Relaxed surfaces of BaSr2La2YTe6 (P-3m1)

Miller indices refer to the conventional cell with roughly a = 4.6 Å, c = 22.9 Å. A slab's termination, or an adsorbate's site, needn't be the most stable one. Unless it was free, the lattice is the bulk crystal's, which may come from another functional.

A (10-14) slab (4 Ba, 8 La, 8 Sr, 24 Te and 4 Y atoms), relaxed in r2SCAN+rVV10 with the first 24 atoms held:
48
Lattice="4.6339 0 0 0 27.7882 0 0 0 26.0777" pbc="T T F"
Te 2.317 6.699 11.232
La 0 8.935 11.176
Te 2.317 11.268 11.189
Sr 0 13.647 11.233
Te 2.317 15.978 11.244
Y 0 4.621 11.401
Ba 0 18.515 11.401
La 0 0.308 11.626
Te 2.317 2.544 11.57
Te 2.317 21.052 11.558
Sr 0 23.384 11.569
Te 2.317 25.762 11.613
Te 0 4.381 14.508
La 2.317 6.616 14.452
Te 0 8.95 14.464
Sr 2.317 11.328 14.509
Te 0 13.66 14.52
Y 2.317 2.303 14.677
Ba 2.317 16.197 14.677
Te 0 0.226 14.845
Te 0 18.734 14.833
Sr 2.317 21.066 14.845
Te 0 23.444 14.889
La 2.317 25.778 14.902
Te 0 8.937 7.779
Te 0 13.505 7.843
Te 0 18.348 7.874
Sr 2.317 15.974 8.008
Te 0 4.83 8.117
La 2.317 11.134 8.108
Ba 2.317 20.924 8.102
Te 0 23.458 8.157
Te 0 0.339 8.25
Y 2.317 6.978 8.353
Sr 2.317 25.753 8.385
La 2.317 2.628 8.527
La 0 4.296 17.551
Sr 0 8.96 17.692
Y 0 27.734 17.725
Te 2.317 6.585 17.827
Te 2.317 11.255 17.92
Te 2.317 2.095 17.961
Ba 0 13.789 17.976
La 0 23.578 17.97
Sr 0 18.738 18.07
Te 2.317 16.364 18.204
Te 2.317 21.208 18.234
Te 2.317 25.776 18.299

A (10-14) slab with La2Te4 beyond the crystal's formula (3 Ba, 8 La, 6 Sr, 22 Te and 3 Y atoms), relaxed in r2SCAN+rVV10:
42
Lattice="4.6339 0 0 0 27.7882 0 0 0 29.3534" pbc="T T F"
Te 0 13.179 8.064
La 2.317 11.095 8.272
Te 0 8.849 8.357
Sr 0 13.749 11.233
Te 2.317 16.087 11.245
Ba 0 18.569 11.189
Te 2.317 21.159 11.175
Te 2.317 25.808 11.196
Sr 0 23.43 11.346
Te 2.317 2.487 11.418
La 0 8.786 11.417
Te 2.317 6.528 11.476
Te 2.317 11.149 11.51
La 0 0.261 11.585
Y 0 4.513 11.848
Sr 2.317 21.068 14.523
Te 0 0.266 14.614
Te 0 23.506 14.611
La 2.317 25.846 14.559
Y 2.317 2.303 14.677
Te 0 4.341 14.739
Te 0 8.889 14.742
Te 0 13.618 14.687
Ba 2.317 16.197 14.677
Te 0 18.777 14.666
La 2.317 6.548 14.794
Sr 2.317 11.327 14.831
Y 0 0.093 17.505
La 0 4.346 17.769
Te 2.317 21.246 17.844
Te 2.317 2.12 17.935
La 0 23.609 17.937
Te 2.317 25.866 17.877
Sr 0 8.964 18.007
Te 2.317 16.307 18.108
Sr 0 18.646 18.121
Te 2.317 6.586 18.158
Te 2.317 11.236 18.178
Ba 0 13.826 18.165
Te 0 23.545 20.996
La 2.317 21.3 21.082
Te 0 19.216 21.289

A (10-14) slab with La4Te6Y2 beyond the crystal's formula (3 Ba, 10 La, 6 Sr, 24 Te and 5 Y atoms), relaxed in r2SCAN+rVV10:
48
Lattice="4.6339 0 0 0 27.7882 0 0 0 29.3534" pbc="T T F"
Te 0 8.766 7.969
Te 0 0.421 8.263
Te 0 4.797 8.325
La 2.317 2.532 8.528
Y 2.317 6.87 8.719
La 2.317 10.814 8.663
Te 2.317 21.096 11.044
Ba 0 18.535 11.119
Te 2.317 15.983 11.166
La 0 8.991 11.347
Sr 0 23.408 11.285
Te 2.317 25.749 11.329
La 0 0.263 11.428
Y 0 4.624 11.514
Sr 0 13.668 11.453
Te 2.317 2.534 11.635
Te 2.317 6.703 11.643
Te 2.317 11.303 11.721
Sr 2.317 21.073 14.382
Te 0 18.733 14.545
Te 0 23.439 14.581
La 2.317 25.755 14.585
Te 0 0.214 14.702
Y 2.317 2.303 14.677
Te 0 4.393 14.651
Ba 2.317 16.197 14.677
La 2.317 6.639 14.768
Te 0 8.955 14.773
Te 0 13.661 14.808
Sr 2.317 11.321 14.971
Te 2.317 21.092 17.633
Te 2.317 2.072 17.718
Te 2.317 25.691 17.71
Y 0 27.77 17.839
La 0 4.344 17.926
Sr 0 18.727 17.9
Te 2.317 6.645 18.025
La 0 23.403 18.007
Sr 0 8.987 18.069
Ba 0 13.86 18.235
Te 2.317 16.412 18.188
Te 2.317 11.299 18.309
Y 2.317 25.525 20.635
La 2.317 21.581 20.69
La 2.317 2.074 20.826
Te 0 27.597 21.029
Te 0 4.186 21.09
Te 0 23.629 21.384
